Relaxed structures: TiY on amorphous ZrO2

The learned potential PET-MAD made the oxide and the electrode by melting and quenching. DFT then relaxed the atoms toward forces of 0.1 eV/Å.

A periodic stack of oxide and electrode (O84Ti24Y24Zr42), relaxed in r2SCAN:
174
Lattice="10.5 0 0 0 10.5 0 0 0 25.352" pbc="T T T"
Zr 8.283 1.494 0.218
Zr 4.185 10.153 0.449
Zr 3.898 3.035 0.486
Zr 6.963 8.28 0.467
O 7.949 9.981 0.81
O 7.476 3.52 0.904
Zr 9.88 6.447 1.014
O 9.92 2.406 1.218
O 2.03 2.606 1.222
O 5.853 6.595 1.179
O 2.311 10.281 1.361
O 4.576 1.402 1.709
O 5.566 9.46 1.831
O 4.405 4.363 1.903
O 0.026 10.245 1.896
O 3.139 7.808 2.077
O 8.299 7.92 2.332
O 7.809 1.325 2.397
O 8.98 5.31 2.625
O 0.426 7.142 2.632
Zr 1.244 1.546 2.726
Zr 8.544 3.304 2.749
Zr 4.495 6.54 2.75
Zr 8.723 9.854 2.754
Zr 1.586 8.79 2.86
Zr 5.762 0.556 3.234
O 10.327 2.684 3.648
O 5.907 2.513 3.943
Zr 4.112 3.686 3.881
O 1.615 0.01 4.009
O 3.077 5.468 4.027
Zr 9.262 6.922 4.036
O 2.551 2.468 4.05
O 5.677 5.264 4.185
O 4.941 7.77 4.286
O 9.986 8.924 4.296
O 7.403 10.164 4.336
O 4.714 0.041 4.807
O 8.295 3.532 4.826
O 2.109 8.181 4.883
O 10.452 5.653 5.111
O 7.86 7.394 5.387
Zr 10.3 3.54 5.535
Zr 1.92 6.131 5.661
Zr 6.018 6.615 5.656
Zr 3.889 8.974 5.76
Zr 0.69 9.873 5.838
Zr 6.571 3.004 5.857
O 4.402 3.253 5.978
O 0.366 1.564 6.148
O 1.688 4.078 6.288
Zr 7.452 9.815 6.358
Zr 2.578 2.122 6.559
O 3.881 6.628 6.646
O 2.599 10.496 6.55
O 6.694 4.88 6.691
O 5.807 8.593 6.679
O 7.33 1.33 6.761
O 9.376 9.793 6.987
O 9.649 3.78 7.479
Y 4.454 4.636 7.785
Y 9.591 1.546 8.109
Ti 2.408 7.092 8.306
Ti 1.027 4.402 8.382
Y 8.074 5.074 8.439
Y 5.526 8.079 8.845
Y 9.901 8.559 8.85
Y 2.604 10.104 8.825
Y 5.655 1.703 9.228
Ti 2.399 2.356 9.55
Ti 2.9 5.03 10.211
Ti 5.486 5.411 10.635
Ti 0.815 6.369 10.802
Ti 3.23 7.698 10.804
Y 7.134 9.983 11.199
Ti 0.97 3.755 11.347
Y 0.053 0.704 11.368
Y 8.012 3.087 11.472
Y 8.264 6.705 11.624
Ti 4.048 3.029 11.811
Y 3.764 0.026 12.156
Ti 1.412 8.565 12.434
Ti 5.354 7.551 12.635
Ti 5.862 4.846 12.946
Ti 2.928 5.547 12.893
Ti 6.051 1.536 13.59
Y 9.749 4.78 13.946
Y 9.01 9.15 13.885
Y 1.497 2.144 14.054
Ti 8.745 1.704 14.271
Ti 0.928 7.18 14.417
Ti 3.406 8.332 14.457
Ti 6.019 9.494 14.58
Ti 4.258 3.416 14.655
Ti 7.199 6.637 14.678
Ti 1.311 9.816 14.869
Ti 6.98 3.621 14.977
Ti 4.712 6.126 14.984
Ti 3.92 0.45 15.332
Y 2.242 5.072 16.299
Y 9.73 0.573 17.016
Y 9.392 7.441 16.988
Y 9.018 3.966 17.231
Y 6.336 1.291 17.276
Y 5.943 8.312 17.468
Y 2.396 8.393 17.51
Y 5.575 4.69 17.647
Y 2.196 1.53 17.97
O 0.32 2.88 18.088
O 2.247 6.177 18.372
O 10.016 5.871 18.491
O 8.332 1.966 18.606
O 7.852 7.713 18.647
O 7.563 4.857 18.767
O 5.661 2.784 18.9
O 4.251 8.142 18.919
O 2.378 10.071 19.012
O 6.129 10.101 19.024
Zr 1.057 4.569 19.233
Zr 8.056 9.481 19.739
Zr 10.029 1.89 19.937
O 4.967 5.182 19.881
Zr 7.286 3.271 20.003
Zr 3.48 6.575 20.009
Zr 4.214 10.116 20.004
Zr 8.632 6.216 20.125
O 1.831 2.385 20.241
Zr 3.969 3.107 20.231
O 9.726 4.037 20.321
Zr 0.687 9.603 20.483
O 2.354 4.879 20.712
O 1.984 7.863 20.698
O 9.462 8.257 20.83
O 6.912 7.086 21.211
O 4.593 1.246 21.284
O 8.397 2.223 21.474
O 5.877 3.441 21.543
O 7.262 10.046 21.589
O 2.501 10.258 21.584
O 0.153 0.962 21.7
O 4.581 8.829 21.699
Zr 6.036 5.462 22.066
O 9.545 5.976 22.062
O 3.894 6.32 22.166
Zr 2.05 1.617 22.262
O 3.454 3.151 22.396
Zr 9.182 3.995 22.481
Zr 8.774 0.505 22.645
Zr 2.717 8.329 22.618
Zr 6.351 8.502 22.697
O 0.804 3.638 22.795
O 0.601 9.18 22.82
Zr 2.385 4.978 22.886
Zr 5.392 2.087 23.045
O 1.476 6.745 23.237
Zr 9.94 7.615 23.173
O 7.482 4.627 23.386
O 8.208 8.646 23.603
O 6.025 6.693 23.746
O 7.083 1.265 23.835
O 9.307 2.639 24.038
O 1.485 1.326 24.19
O 5.253 3.781 24.401
O 2.795 9.24 24.432
O 9.618 0.251 24.526
O 4.218 1.305 24.502
O 5.608 9.188 24.548
O 2.559 4.184 24.728
Zr 0.659 3.141 25.007
Zr 0.892 9.962 25.084
O 10.468 5.021 25.207
Zr 6.662 5.105 25.24
O 0.042 8.051 25.22
O 8.162 6.574 25.325

A periodic stack of oxide and electrode (O84Ti24Y24Zr42), relaxed in r2SCAN:
174
Lattice="10.5 0 0 0 10.5 0 0 0 25.0538" pbc="T T T"
O 8.884 4.316 0.032
O 4.4 10.296 0.049
Zr 6.127 6.51 0.095
Zr 3.264 8.536 0.078
Zr 7.943 2.442 0.335
Zr 2.041 5.712 0.254
O 0.796 0.561 0.647
Zr 2.01 2.219 0.762
O 5.976 4.66 0.922
O 4.079 6.628 0.949
O 8.634 0.641 1.001
O 5.997 1.746 1.027
O 1.655 7.673 1.049
O 6.552 8.799 1.017
O 7.881 6.653 1.195
O 2.634 4.115 1.737
O 9.453 8.894 1.659
O 0.434 5.552 1.871
Zr 4.738 3.525 1.961
Zr 5.154 10.473 2.034
O 3.515 1.396 2.078
O 8.289 3.171 2.207
Zr 8.961 5.153 2.162
O 3.87 8.895 2.206
Zr 10.018 0.434 2.518
O 0.995 2.107 2.665
Zr 0.503 7.819 2.712
Zr 7.681 8.248 2.82
Zr 4.029 6.959 3.098
O 1.205 9.789 3.09
O 6.869 10.214 3.145
O 6.021 7.044 3.151
Zr 1.509 4.206 3.545
O 9.273 6.929 3.49
O 5.788 2.74 3.588
O 4.336 4.948 3.552
O 1.99 6.685 3.781
Zr 2.503 0.806 3.857
O 10.066 4.156 3.879
O 9.095 1.352 4.096
O 7.646 4.982 4.085
Zr 7.764 2.96 4.173
O 4.464 0.173 4.262
O 2.871 2.805 4.289
O 7.091 8.377 4.959
Zr 6.388 10.45 5.143
Zr 6.354 6.339 5.162
O 4.268 7.209 5.285
O 1.136 0.742 5.419
Zr 4.604 3.128 5.415
O 1.501 4.76 5.652
Zr 9.031 8.368 5.813
Y 9.743 5.104 5.867
O 6.242 1.874 5.99
Zr 2.291 6.687 5.952
O 8.721 3.08 6.073
O 0.238 7.259 6.126
Zr 9.805 1.261 6.21
O 5.928 4.599 6.227
O 8.321 10.341 6.17
O 8.113 6.494 6.342
O 3.426 1.839 6.667
O 2.339 8.574 7.002
O 5.739 9.959 7.029
Zr 2.171 0.181 7.212
Y 2.289 3.65 7.718
Y 4.448 8.313 7.67
Ti 4.922 1.152 7.78
Ti 4.9 5.14 7.8
Y 7.323 3.079 7.856
Y 7.647 9.935 8.386
Y 7.603 6.609 8.53
Y 0.517 8.013 8.456
Y 0.058 0.933 9.713
Y 10.029 4.67 9.932
Ti 4.925 3.298 10.004
Y 3.815 0.104 10.31
Y 3.059 6.078 10.266
Ti 8.758 8.767 10.919
Y 7.365 1.348 11.163
Y 5.774 7.907 11.248
Ti 7.024 4.662 11.252
Y 2.237 3.074 11.487
Y 1.216 8.716 12.05
Ti 8.971 6.438 12.381
Ti 9.3 3.651 12.649
Ti 4.606 5.15 12.739
Ti 5.404 2.847 12.975
Ti 3.576 0.759 13.097
Y 0.175 1.137 13.617
Ti 8.894 9.034 13.575
Ti 6.201 10.191 13.557
Y 1.328 5.586 13.908
Ti 6.819 7.42 13.942
Ti 7.202 4.733 14.065
Y 3.942 8.071 14.24
Ti 2.831 2.88 14.502
Ti 7.825 2 14.599
Ti 8.82 6.607 15.247
Ti 9.693 3.795 15.397
Ti 4.84 4.403 15.415
Ti 2.553 0.379 15.461
Ti 5.13 1.547 15.453
Y 0.766 8.494 15.9
Y 7.488 9.451 16.304
Ti 6.3 6.375 16.61
Ti 7.3 3.8 16.691
Ti 4.281 9.786 17.036
Y 10.003 1.297 17.528
Y 3.198 6.65 17.494
Y 2.988 2.669 17.6
O 1.118 7.676 18.061
Zr 6.234 1.236 18.297
Y 9.519 6.816 18.436
O 8.071 10.379 18.41
O 5.29 6.567 18.48
O 7.047 3.178 18.565
O 3.687 8.607 18.577
O 3.015 4.827 18.73
O 0.962 2.65 18.838
Zr 5.427 4.578 18.988
O 4.629 2.521 19.122
Zr 5.91 8.433 19.077
O 0.312 10.455 19.197
O 10.151 5.076 19.58
Zr 1.867 8.981 19.599
O 5.323 10.44 19.649
Zr 8.58 3.735 19.799
O 8.007 7.851 19.88
O 9.134 1.807 20.118
Zr 1.536 4.478 20.056
Zr 9.075 9.73 20.149
O 7.08 5.125 20.427
O 2.516 0.269 20.517
Zr 0.877 1.552 20.587
O 0.073 8.307 20.645
Zr 4.28 1.362 20.813
O 2.63 2.805 20.848
O 6.505 2.167 21.052
O 4.626 5.007 21.105
O 2.579 7.903 21.234
O 5.667 7.787 21.265
O 7.573 10.085 21.444
O 1.957 5.485 21.744
Zr 7.622 6.724 21.742
O 0.519 3.331 21.842
O 10.149 0.408 21.852
O 8.389 3.672 22.005
Zr 6.132 3.944 22.115
Zr 8.166 1.495 22.236
O 9.44 6.198 22.204
Zr 3.831 6.603 22.229
O 4.692 0.211 22.488
O 4.463 2.723 22.514
Zr 0.806 7.555 22.62
Zr 6.006 9.241 22.672
Zr 2.574 3.541 22.893
O 6.447 5.646 23.229
Zr 9.923 4.406 23.366
O 2.084 1.567 23.545
O 7.386 7.942 23.573
O 1.932 9.169 23.646
Zr 0.61 0.189 23.744
O 6.747 2.681 23.699
O 9.874 8.973 23.741
O 3.484 5.156 23.754
O 4.735 7.847 23.764
O 7.108 0.184 23.857
O 9.384 1.954 23.859
O 0.503 6.128 24.051
Zr 5.061 1.481 24.152
O 1.214 3.782 24.544
O 3.826 2.818 25.022
Zr 8.29 9.285 24.971

A periodic stack of oxide and electrode (O84Ti24Y24Zr42), relaxed in r2SCAN:
174
Lattice="10.5 0 0 0 10.5 0 0 0 25.2788" pbc="T T T"
Zr 8.443 9.072 0.04
O 2.311 0.676 0.205
Zr 3.485 7.433 0.29
O 8.24 2.555 0.53
Zr 6.507 5.774 0.491
O 4.536 9.221 0.511
O 0.671 2.906 0.618
Zr 9.527 4.263 0.689
O 1.768 8.446 0.83
O 10.281 0.085 0.904
Zr 6.15 2.452 1.02
O 7.083 7.758 1.051
O 4.799 6.407 1.474
O 9.517 7.938 1.457
O 7.598 10.349 1.481
O 0.524 5.205 1.64
O 5.057 0.937 1.662
O 2.904 3.885 1.881
O 5.835 4.259 1.908
Zr 1.894 10.174 1.939
O 8.09 5.326 1.988
Zr 9.105 1.312 2.095
Zr 0.711 7.15 2.198
Zr 5.803 9.55 2.174
O 9.575 3.29 2.721
O 2.715 6.913 2.664
Zr 1.18 3.402 2.888
Zr 8.159 7.25 2.942
O 1.036 1.311 2.955
O 7.195 2.147 2.978
Zr 4.042 5.254 3.105
O 3.608 9.762 3.169
O 6.231 7.933 3.406
O 1.058 8.944 3.423
Zr 7.308 4.105 3.612
O 10.107 6.576 3.799
O 9.068 0.458 3.861
O 2.205 4.605 4.192
O 6.122 10.327 4.158
O 5.336 4.157 4.405
Zr 2.898 8.107 4.41
O 7.54 5.971 4.602
O 8.52 8.404 4.59
O 4.109 6.499 4.756
Zr 0.338 0.509 4.925
Zr 4.262 0.364 5.056
Zr 7.541 1.159 5.092
O 3.326 2.12 5.08
O 0.655 2.676 5.356
O 7.982 3.278 5.408
Zr 6.626 8.298 5.422
O 2.22 10.266 5.566
Zr 9.988 7.387 5.719
O 4.478 8.82 5.705
O 1.689 7.26 5.875
O 5.712 1.676 5.973
Zr 1.41 4.695 6.056
Zr 4.495 3.455 6.204
O 10.402 9.357 6.167
O 9.916 5.29 6.516
O 7.287 9.925 6.539
Zr 7.468 5.269 6.598
Ti 2.128 1.735 6.726
O 6.162 6.955 7.007
Y 9.546 2.78 7.091
O 3.301 5.015 7.065
Y 3.956 7.076 7.163
Ti 1.571 9.527 7.397
Ti 9.165 10.25 7.432
O 6.016 4.135 7.495
Y 6.03 0.697 7.961
Y 2.622 3.797 8.936
Y 9.734 5.656 8.851
Y 7.095 7.781 9.047
Ti 3.236 0.66 9.11
Ti 0.722 1.092 9.056
Y 6.644 3.857 9.592
Ti 8.62 1.022 9.745
Y 10.275 8.795 10.116
Y 3.707 8.406 10.484
Y 6.205 0.52 11.184
Y 9.821 3.262 11.455
Y 1.331 5.925 11.781
Y 1.909 0.153 11.923
Ti 8.574 6.278 11.854
Y 3.784 2.802 11.999
Y 5.218 5.994 12.278
Ti 7.561 8.178 12.475
Y 9.252 0.139 13.006
Ti 1.281 2.791 13.819
Y 7.098 3.125 13.768
Y 4.974 9.72 13.805
Ti 2.518 7.911 13.921
Ti 10.013 7.643 14.167
Ti 2.511 5.126 14.387
Ti 10.125 4.774 14.468
Ti 7.687 6.275 14.555
Ti 1.558 0.184 14.671
Ti 4.929 6.947 15.183
Ti 7.811 9.028 15.274
Ti 9.768 1.742 15.449
Y 3.872 2.507 15.359
Ti 10.488 9.423 16.227
Ti 1.148 3.546 16.418
Y 3.476 9.248 16.726
Y 6.644 1.127 17.018
Ti 9.055 7.195 16.964
Ti 1.579 1.099 17.154
Y 8.614 4.011 17.24
Y 1.853 6.399 17.168
Ti 6.249 8.233 17.5
Y 5.232 5.102 17.712
O 0.78 4.597 18.132
Ti 8.566 9.548 18.097
O 0.214 10.214 18.08
O 6.67 3.586 18.338
O 2.384 8.167 18.43
O 8.7 5.864 18.473
O 4.816 9.313 18.644
O 3.422 5.581 18.903
O 8.154 0.79 19.041
O 5.913 6.816 19.079
O 5.766 1.285 19.154
Zr 3.692 0.847 19.299
Zr 10.255 1.427 19.347
O 9.118 3.222 19.323
Zr 2.413 3.775 19.403
Zr 0.617 8.544 19.526
Zr 3.979 7.515 19.711
Zr 10.205 5.366 19.766
Zr 7.849 7.334 19.794
Zr 7.27 2.526 19.972
Zr 6.431 10.01 20.007
O 3.792 2.669 20.123
O 2.339 10.261 20.314
O 0.889 2.596 20.569
O 10.122 10.167 20.628
O 1.58 5.017 20.949
O 9.791 7.198 20.867
O 2.173 7.725 21.116
O 4.833 8.884 21.17
O 7.461 8.716 21.404
O 9.354 4.636 21.577
O 4.481 6.289 21.576
O 7.729 0.949 21.697
O 6.642 3.303 21.834
O 7.136 6.283 22.249
Zr 2.558 9.573 22.176
Zr 9.06 9.809 22.243
Zr 0.546 3.626 22.273
Zr 2.588 6.179 22.616
Zr 5.56 4.807 22.727
Zr 5.864 7.949 22.7
Zr 9.204 6.272 22.856
O 3.932 0.228 22.968
O 0.832 10.279 23.036
O 3.606 4.406 23.09
O 0.633 5.494 23.284
Zr 7.645 2.147 23.416
O 3.256 7.981 23.5
O 1.728 2.573 23.568
O 9.644 2.763 23.56
O 9.394 8.21 23.569
O 8.903 0.376 24.016
O 6.859 9.015 23.994
O 5.386 6.492 24.191
Zr 0.424 1.16 24.47
O 6.254 1.274 24.498
O 6.464 4.029 24.455
O 8.604 5.608 24.719
Zr 4.29 0.587 24.841
O 2.602 5.782 24.895
Zr 2.635 3.73 25.048
O 4.256 2.655 25.205
